Relaxed structures: P-3m1 HfS2(0001) on P21/m HfSe3(001)

10 cells of HfS2(0001) on 6 of HfSe3(001), with [1-100] along [1-10]; the film is strained by +4.3% and +0.9% in the plane and −1.7% along its normal. The learned potential PET-MAD placed the film on the substrate, for up to three pairs of terminations. DFT then relaxed up to 6 Å on each side of the interface, with the rest of the substrate held and the rest of the film rigid, and the same atoms of each slab alone.

The interface (76 Hf, 80 S and 108 Se atoms), relaxed in r2SCAN+rVV10:
264
Lattice="3.723 5.3766 0 -14.8921 10.7531 0 0 0 64" pbc="T T F"
Se -2.799 2.143 7.747
Se 0.925 2.143 7.747
Se -6.514 5.163 7.726
Se -2.791 5.163 7.726
Se 0.932 5.163 7.726
Se -10.245 7.519 7.747
Se -6.521 7.519 7.747
Se -2.799 7.519 7.747
Se -13.96 10.54 7.726
Se -10.237 10.54 7.726
Se -6.514 10.54 7.726
Se -10.245 12.896 7.747
Hf -0.933 0.96 9.347
Hf -8.38 6.336 9.347
Hf -4.657 6.336 9.347
Hf -0.933 6.336 9.347
Hf -12.103 11.713 9.347
Hf -8.38 11.713 9.347
Se -4.654 3.65 10.337
Se -0.931 3.65 10.337
Se -12.1 9.026 10.337
Se -8.377 9.026 10.337
Se -4.654 9.026 10.337
Se -12.1 14.403 10.337
Se -6.516 6.333 11.317
Se -2.793 6.333 11.317
Se 0.93 6.333 11.317
Se -13.963 11.709 11.317
Se -10.239 11.709 11.317
Se -6.516 11.709 11.317
Hf -2.792 3.645 12.304
Hf 0.931 3.645 12.304
Hf -10.238 9.022 12.304
Hf -6.515 9.022 12.304
Hf -2.792 9.022 12.304
Hf -10.238 14.398 12.304
Se -0.931 2.452 13.902
Se -4.654 4.816 13.934
Se -0.931 4.816 13.934
Se 2.792 4.816 13.934
Se -8.377 7.828 13.902
Se -4.654 7.828 13.902
Se -0.931 7.828 13.902
Se -12.1 10.193 13.934
Se -8.377 10.193 13.934
Se -4.654 10.193 13.934
Se -12.1 13.205 13.902
Se -8.377 13.205 13.902
Se -6.515 6.39 17.144
Se -2.792 6.39 17.144
Se 0.931 6.39 17.144
Se -13.961 11.767 17.144
Se -10.238 11.767 17.144
Se -6.515 11.767 17.144
Se -2.792 3.378 17.176
Se 0.931 3.378 17.176
Se -10.238 8.754 17.176
Se -6.515 8.754 17.176
Se -2.792 8.754 17.176
Se -10.238 14.131 17.176
Hf -0.931 2.184 18.774
Hf -8.377 7.561 18.774
Hf -4.654 7.561 18.774
Hf -0.931 7.561 18.774
Hf -12.1 12.937 18.774
Hf -8.377 12.937 18.774
Se -4.654 4.875 19.753
Se -0.931 4.875 19.753
Se 2.792 4.875 19.753
Se -12.1 10.252 19.753
Se -8.377 10.252 19.753
Se -4.654 10.252 19.753
Se -2.792 2.185 20.74
Se 0.931 2.185 20.74
Se -10.238 7.561 20.74
Se -6.515 7.561 20.74
Se -2.792 7.561 20.74
Se -10.238 12.938 20.74
Hf -6.515 4.876 21.719
Hf -2.792 4.876 21.719
Hf 0.931 4.876 21.719
Hf -13.961 10.253 21.719
Hf -10.238 10.253 21.719
Hf -6.515 10.253 21.719
Se -4.654 3.683 23.317
Se -0.931 3.683 23.317
Se -4.654 6.047 23.349
Se -0.931 6.047 23.349
Se 2.792 6.047 23.349
Se -12.1 9.059 23.317
Se -8.377 9.059 23.317
Se -4.654 9.059 23.317
Se -12.1 11.423 23.349
Se -8.377 11.423 23.349
Se -4.654 11.423 23.349
Se -12.1 14.436 23.317
Se -2.792 2.244 26.559
Se 0.931 2.244 26.559
Se -2.792 4.609 26.592
Se 0.931 4.609 26.592
Se -10.238 7.621 26.559
Se -6.515 7.621 26.559
Se -2.792 7.621 26.559
Se -10.238 9.985 26.592
Se -6.515 9.985 26.592
Se -2.792 9.985 26.592
Se -10.238 12.998 26.559
Se -10.238 15.362 26.592
Hf -4.654 3.415 28.189
Hf -0.931 3.415 28.189
Hf -12.1 8.792 28.189
Hf -8.377 8.792 28.189
Hf -4.654 8.792 28.189
Hf -12.1 14.168 28.189
Se -0.926 0.729 29.164
Se -8.377 6.107 29.167
Se -4.653 6.103 29.166
Se -0.928 6.107 29.163
Se -12.105 11.481 29.164
Se -8.378 11.48 29.163
Se -2.792 3.416 30.158
Se 0.933 3.415 30.156
Se -10.238 8.79 30.157
Se -6.519 8.791 30.157
Se -2.788 8.791 30.157
Se -10.239 14.168 30.156
Hf -6.515 6.103 31.133
Hf -2.787 6.101 31.129
Hf 0.939 6.109 31.127
Hf -13.961 11.48 31.138
Hf -10.245 11.475 31.125
Hf -6.521 11.484 31.131
Se -0.91 4.912 32.711
Se 2.785 4.922 32.748
Se -4.65 7.292 32.718
Se -12.102 10.298 32.749
Se -8.379 10.306 32.748
Se -4.659 10.288 32.715
Se -12.091 12.657 32.747
Se -8.398 12.663 32.728
Se -0.924 1.905 32.759
Se -4.646 4.934 32.77
Se -8.381 7.269 32.774
Se -0.927 7.27 32.758
S 1.146 2.617 36.058
S -1.855 4.77 36.129
S 1.502 6.381 36.088
S -10.724 11.205 36.08
S -7.371 12.814 36.121
S -10.37 14.975 36.054
S -4.812 6.909 36.193
S -1.476 8.531 36.165
S -7.75 9.05 36.158
S -4.418 10.668 36.191
Hf -11.609 13.189 37.443
Hf -0.074 0.818 37.452
Hf -3.06 2.966 37.519
Hf 0.295 4.578 37.481
Hf -11.978 9.426 37.473
Hf -8.624 11.042 37.516
Hf -6.028 5.12 37.588
Hf -2.682 6.73 37.562
Hf -8.997 7.278 37.555
Hf -5.654 8.888 37.586
S -12.842 11.409 38.848
S -0.912 2.777 38.878
S 2.434 4.403 38.852
S -0.537 6.537 38.916
S -9.879 9.27 38.909
S -6.526 10.877 38.948
S -9.503 13.032 38.872
S -3.891 4.925 38.954
S -6.891 7.102 38.974
S -3.529 8.699 38.974
S 1.213 2.628 41.932
S -1.766 4.778 41.932
S 1.585 6.391 41.932
S -4.744 6.929 41.932
S -1.394 8.542 41.932
S -7.723 9.079 41.932
S -4.372 10.692 41.932
S -10.701 11.23 41.932
S -7.35 12.843 41.932
S -10.329 14.994 41.932
Hf -0.015 0.842 43.325
Hf -2.993 2.992 43.325
Hf 0.358 4.605 43.325
Hf -5.971 5.143 43.325
Hf -2.621 6.756 43.325
Hf -8.95 7.293 43.325
Hf -5.599 8.906 43.325
Hf -11.928 9.444 43.325
Hf -8.578 11.057 43.325
Hf -11.556 13.208 43.325
S -0.872 2.817 44.717
S 2.479 4.431 44.717
S -3.85 4.968 44.717
S -0.499 6.581 44.717
S -6.828 7.119 44.717
S -3.478 8.732 44.717
S -9.807 9.269 44.717
S -6.456 10.882 44.717
S -12.785 11.42 44.717
S -9.434 13.033 44.717
S 1.213 2.628 47.72
S -1.766 4.778 47.72
S 1.585 6.391 47.72
S -4.744 6.929 47.72
S -1.394 8.542 47.72
S -7.723 9.079 47.72
S -4.372 10.692 47.72
S -10.701 11.23 47.72
S -7.35 12.843 47.72
S -10.329 14.994 47.72
Hf -0.015 0.842 49.112
Hf -2.993 2.992 49.112
Hf 0.358 4.605 49.112
Hf -5.971 5.143 49.112
Hf -2.621 6.756 49.112
Hf -8.95 7.293 49.112
Hf -5.599 8.906 49.112
Hf -11.928 9.444 49.112
Hf -8.578 11.057 49.112
Hf -11.556 13.208 49.112
S -0.872 2.817 50.504
S 2.479 4.431 50.504
S -3.85 4.968 50.504
S -0.499 6.581 50.504
S -6.828 7.119 50.504
S -3.478 8.732 50.504
S -9.807 9.269 50.504
S -6.456 10.882 50.504
S -12.785 11.42 50.504
S -9.434 13.033 50.504
S 1.263 2.646 53.514
S -1.716 4.797 53.514
S 1.635 6.41 53.514
S -4.694 6.947 53.514
S -1.343 8.56 53.514
S -7.672 9.098 53.514
S -4.322 10.711 53.514
S -10.651 11.249 53.514
S -7.3 12.862 53.514
S -10.278 15.012 53.514
Hf 0.034 0.854 54.904
Hf -2.945 3.005 54.904
Hf 0.406 4.618 54.904
Hf -5.923 5.155 54.904
Hf -2.572 6.768 54.904
Hf -8.902 7.306 54.904
Hf -5.551 8.919 54.904
Hf -11.88 9.457 54.904
Hf -8.529 11.07 54.904
Hf -11.508 13.22 54.904
S -0.819 2.836 56.293
S 2.532 4.449 56.293
S -3.797 4.987 56.293
S -0.446 6.6 56.293
S -6.775 7.138 56.293
S -3.425 8.751 56.293
S -9.754 9.288 56.293
S -6.403 10.901 56.293
S -12.732 11.439 56.293
S -9.382 13.052 56.293

The strained slab of P-3m1 HfS2(0001) alone (40 Hf and 80 S atoms), relaxed in r2SCAN+rVV10:
120
Lattice="3.723 5.3766 0 -14.8921 10.7531 0 0 0 33.6" pbc="T T F"
S 1.145 2.609 6.731
S -1.833 4.761 6.732
S 1.518 6.374 6.731
S -4.812 6.91 6.733
S -1.461 8.523 6.732
S -7.79 9.061 6.732
S -4.438 10.674 6.731
S -10.769 11.213 6.732
S -7.418 12.825 6.731
S -10.396 14.974 6.732
Hf -0.078 0.818 8.123
Hf -3.057 2.97 8.123
Hf 0.293 4.584 8.122
Hf -6.036 5.12 8.125
Hf -2.686 6.734 8.124
Hf -9.014 7.271 8.122
Hf -5.664 8.886 8.124
Hf -11.992 9.42 8.124
Hf -8.644 11.035 8.122
Hf -11.622 13.186 8.125
S -0.936 2.799 9.512
S 2.414 4.412 9.514
S -3.914 4.949 9.514
S -0.564 6.563 9.512
S -6.893 7.1 9.513
S -3.542 8.713 9.514
S -9.871 9.251 9.512
S -6.521 10.864 9.513
S -12.851 11.402 9.513
S -9.499 13.015 9.513
S 1.204 2.634 12.508
S -1.774 4.784 12.508
S 1.576 6.397 12.508
S -4.753 6.935 12.508
S -1.402 8.548 12.508
S -7.731 9.086 12.508
S -4.381 10.699 12.508
S -10.71 11.236 12.508
S -7.359 12.849 12.508
S -10.337 15 12.508
Hf -0.023 0.848 13.901
Hf -3.002 2.998 13.901
Hf 0.349 4.611 13.901
Hf -5.98 5.149 13.901
Hf -2.629 6.762 13.901
Hf -8.958 7.3 13.901
Hf -5.608 8.913 13.901
Hf -11.937 9.45 13.901
Hf -8.586 11.063 13.901
Hf -11.565 13.214 13.901
S -0.88 2.824 15.293
S 2.471 4.437 15.293
S -3.859 4.974 15.293
S -0.508 6.587 15.293
S -6.837 7.125 15.293
S -3.486 8.738 15.293
S -9.815 9.276 15.293
S -6.465 10.889 15.293
S -12.794 11.426 15.293
S -9.443 13.039 15.293
S 1.204 2.634 18.296
S -1.774 4.784 18.296
S 1.576 6.397 18.296
S -4.753 6.935 18.296
S -1.402 8.548 18.296
S -7.731 9.086 18.296
S -4.381 10.699 18.296
S -10.71 11.236 18.296
S -7.359 12.849 18.296
S -10.337 15 18.296
Hf -0.023 0.848 19.688
Hf -3.002 2.998 19.688
Hf 0.349 4.611 19.688
Hf -5.98 5.149 19.688
Hf -2.629 6.762 19.688
Hf -8.958 7.3 19.688
Hf -5.608 8.913 19.688
Hf -11.937 9.45 19.688
Hf -8.586 11.063 19.688
Hf -11.565 13.214 19.688
S -0.88 2.824 21.08
S 2.471 4.437 21.08
S -3.859 4.974 21.08
S -0.508 6.587 21.08
S -6.837 7.125 21.08
S -3.486 8.738 21.08
S -9.815 9.276 21.08
S -6.465 10.889 21.08
S -12.794 11.426 21.08
S -9.443 13.039 21.08
S 1.254 2.652 24.09
S -1.724 4.803 24.09
S 1.627 6.416 24.09
S -4.702 6.954 24.09
S -1.352 8.567 24.09
S -7.681 9.104 24.09
S -4.33 10.717 24.09
S -10.659 11.255 24.09
S -7.309 12.868 24.09
S -10.287 15.019 24.09
Hf 0.025 0.861 25.48
Hf -2.953 3.011 25.48
Hf 0.397 4.624 25.48
Hf -5.932 5.162 25.48
Hf -2.581 6.775 25.48
Hf -8.91 7.312 25.48
Hf -5.559 8.925 25.48
Hf -11.889 9.463 25.48
Hf -8.538 11.076 25.48
Hf -11.516 13.227 25.48
S -0.827 2.843 26.869
S 2.524 4.455 26.869
S -3.806 4.993 26.869
S -0.455 6.606 26.869
S -6.784 7.144 26.869
S -3.433 8.757 26.869
S -9.762 9.294 26.869
S -6.412 10.907 26.869
S -12.741 11.445 26.869
S -9.39 13.058 26.869
